Relaxed structures from a DFT study of these cases:
- the reaction Ga(tfac)* + F* + Htfac(g) → Ga(tfac)2* + HF(g) (tfac = trifluoroacetylacetonate) at a top Ga atom (originally bonded to 3 F and 2 O) on fluorinated β-Ga2O3(010), with 11.6 F per nm²
- the reaction Ga(tfac)2* + F* → Ga vacancy + GaF(tfac)2(g) (tfac = trifluoroacetylacetonate) at a top Ga atom (originally bonded to 3 F and 2 O) on fluorinated β-Ga2O3(010), with 11.6 F per nm²
- the reaction Ga* + 3 F* → Ga vacancy + GaF3(g) at a top Ga atom (originally bonded to 3 F and 2 O) on fluorinated β-Ga2O3(010), with 11.6 F per nm²
- the reaction Ga* + 3 F* + 2 Htfac(g) → Ga vacancy + GaF(tfac)2(g) + 2 HF(g) (tfac = trifluoroacetylacetonate) at a top Ga atom (originally bonded to 3 F and 2 O) on fluorinated β-Ga2O3(010), with 11.6 F per nm²
- the vacancy left by removing a top Ga atom (originally bonded to 3 F and 2 O) and 3 F on fluorinated β-Ga2O3(010), with 11.6 F per nm²
- a top Ga atom (originally bonded to 3 F and 2 O) carrying 1 tfac (the surface has 1 F fewer; tfac = trifluoroacetylacetonate) on fluorinated β-Ga2O3(010), with 11.6 F per nm²
- a top Ga atom (originally bonded to 3 F and 2 O) carrying 2 tfac (the surface has 2 F fewer; tfac = trifluoroacetylacetonate) on fluorinated β-Ga2O3(010), with 11.6 F per nm²

They can include metastable forms and reference structures, such as a clean host or a free molecule. Learned potentials proposed many of the starting structures, and made any amorphous part.

A slab (C10F36Ga48H8O60), relaxed in r2SCAN+rVV10 with the first 48 atoms held:
162
Lattice="11.595 0 0 -2.9132 11.8541 0 0 0 30" pbc="T T F"
F 0.421 1.846 6.002
F 6.207 1.847 6.006
F 2.45 10.017 6.001
F 8.243 10.016 6
F 1.438 5.93 6.186
F 7.235 5.929 6.186
F 4.337 5.929 6.371
F 10.134 5.93 6.371
Ga 0.072 5.023 7.224
Ga 5.868 5.022 7.224
Ga 2.802 6.839 7.224
Ga 8.6 6.838 7.224
F 1.545 0.019 7.572
F 7.342 0.02 7.572
Ga 1.18 1.976 7.566
Ga 6.975 1.976 7.567
O 1.456 3.825 7.609
F 4.438 3.794 7.647
O 7.253 3.825 7.608
F 10.237 3.793 7.646
O 1.418 8.035 7.608
O 7.216 8.034 7.609
F -1.565 8.067 7.646
F 4.232 8.066 7.645
Ga 1.692 9.885 7.566
Ga 7.489 9.884 7.566
F 1.327 11.842 7.574
F 7.126 11.844 7.573
O 0.003 5.939 8.832
O 2.871 5.923 8.832
O 5.801 5.938 8.832
O 8.669 5.922 8.832
O 2.711 2.022 8.922
O 8.508 2.022 8.923
Ga 2.882 4.02 8.894
Ga 8.68 4.019 8.893
Ga -0.009 7.841 8.893
Ga 5.79 7.84 8.894
O 0.161 9.838 8.921
O 5.959 9.839 8.92
Ga 4.268 1.071 9.055
Ga 10.066 1.071 9.054
O 0.104 1.823 9.086
O 5.9 1.823 9.087
O 2.77 10.037 9.085
O 8.567 10.038 9.085
Ga -1.396 10.79 9.053
Ga 4.402 10.79 9.053
Ga -0.043 4.855 10.322
Ga 2.913 7.028 10.305
Ga 8.716 7.012 10.317
O 4.152 3.979 10.355
O 9.947 3.975 10.38
Ga 5.749 4.882 10.387
O -1.278 7.901 10.383
O 4.533 7.879 10.387
Ga 1.349 1.854 10.55
O 1.527 3.85 10.459
O 7.325 3.855 10.486
O 1.338 8.028 10.473
O 7.139 8.002 10.463
O 4.272 0.076 10.613
O 10.063 0.057 10.582
Ga 7.121 1.864 10.564
Ga 1.53 10.02 10.561
Ga 7.329 9.998 10.552
O -1.387 11.8 10.576
O 4.415 11.803 10.582
O 2.801 6.009 11.838
Ga 2.954 4.083 11.856
Ga 8.761 4.093 11.893
O 0.056 5.879 11.862
O 8.62 6.002 11.864
Ga 5.731 7.735 11.898
Ga -0.103 7.792 11.9
O 2.777 2.05 11.959
O 8.59 2.093 11.981
O 5.856 5.826 11.983
O 0.097 9.789 11.997
O 5.897 9.778 11.975
Ga 10.162 1.087 12.111
O 5.985 1.923 12.108
O 0.166 1.966 12.064
O 2.696 9.935 12.085
O 8.53 9.899 12.054
Ga -1.473 10.79 12.112
Ga 4.322 10.767 12.11
Ga 4.36 1.076 12.196
O 4.166 4.037 13.256
O 9.993 4.127 13.377
Ga 0.051 4.834 13.378
Ga 2.85 7.014 13.357
Ga 8.636 7.009 13.394
O -1.307 7.74 13.421
O 4.464 7.805 13.352
Ga 1.464 1.933 13.523
Ga 7.299 1.893 13.543
O 1.612 3.916 13.487
O 1.301 7.967 13.536
O 7.102 7.999 13.463
Ga 7.245 9.948 13.509
O 1.46 0.011 13.616
O 7.386 3.908 13.601
Ga 5.762 4.793 13.617
Ga 1.44 9.996 13.572
O 4.417 11.832 13.617
O 7.246 11.844 13.601
O 4.358 0.037 13.753
O 2.863 2.089 14.804
O 8.729 2.103 14.819
F -0.076 2.188 14.794
F 2.941 5.944 14.837
O -0.01 9.747 14.828
F 3.036 9.714 14.774
F 8.76 9.687 14.824
F 5.907 1.891 14.899
Ga 3.183 3.934 14.902
Ga 8.901 3.969 14.89
F 0.122 5.9 14.867
F 8.694 5.974 14.903
F 6.138 6.15 14.861
Ga -0.14 7.865 14.884
Ga 5.534 7.93 14.858
O 5.894 9.738 14.904
Ga 10.117 0.946 15.183
Ga -1.43 10.901 15.179
Ga 4.528 10.937 15.205
Ga 4.277 1.055 15.379
F 4.961 4.185 15.503
F 0.014 0.053 16.047
F 8.805 0.021 16.267
F 4.7 7.781 16.425
O 3.015 11.563 16.377
O 0.048 11.706 16.427
F 9.465 4.109 16.541
O 2.381 4.163 16.616
F -0.255 7.733 16.635
O 4.307 1.962 17.093
F -1.749 9.992 17.337
C 2.829 10.958 17.494
C 0.334 11.069 17.514
F 7.017 2.331 17.552
H 4.279 9.427 17.586
C 2.93 4.581 17.681
H 2.718 6.649 17.803
C 4.741 2.872 17.866
H 1.226 5.776 18.123
C 1.552 10.795 18.072
H 4.846 11.018 18.137
C 3.998 10.332 18.152
C -0.912 10.571 18.247
C 4.107 4.035 18.25
C 2.299 5.773 18.316
C 6.1 2.544 18.502
F -1.568 11.597 18.792
H 4.564 4.6 19.049
H 1.529 10.275 19.016
F 6.006 1.395 19.224
F -0.664 9.675 19.187
H 3.778 10.028 19.172
F 6.56 3.488 19.324
H 2.518 5.854 19.379

A molecule (C10F7GaH8O4), relaxed in r2SCAN+rVV10:
30
C10F7GaH8O4
Ga -0.376 0.661 0.483
F -1.112 1.939 1.429
O -0.038 0.927 -1.372
C 0.995 1.493 -1.869
C 0.876 1.657 -3.388
F -0.197 2.396 -3.692
F 1.951 2.249 -3.927
F 0.732 0.459 -3.971
C 2.127 1.926 -1.223
C 2.311 1.751 0.169
C 3.573 2.212 0.821
O 1.458 1.207 0.923
H 2.909 2.393 -1.801
H 4.289 2.615 0.11
H 4.017 1.378 1.366
H 3.323 2.975 1.561
O 0.078 -0.991 1.31
C -0.719 -1.972 1.507
C -0.058 -3.083 2.327
F 1.023 -3.549 1.684
F 0.34 -2.612 3.515
F -0.88 -4.118 2.549
C -2.013 -2.122 1.074
C -2.652 -1.15 0.267
C -4.058 -1.368 -0.189
O -2.102 -0.077 -0.102
H -2.549 -3.02 1.337
H -4.709 -0.701 0.382
H -4.148 -1.083 -1.237
H -4.39 -2.393 -0.043
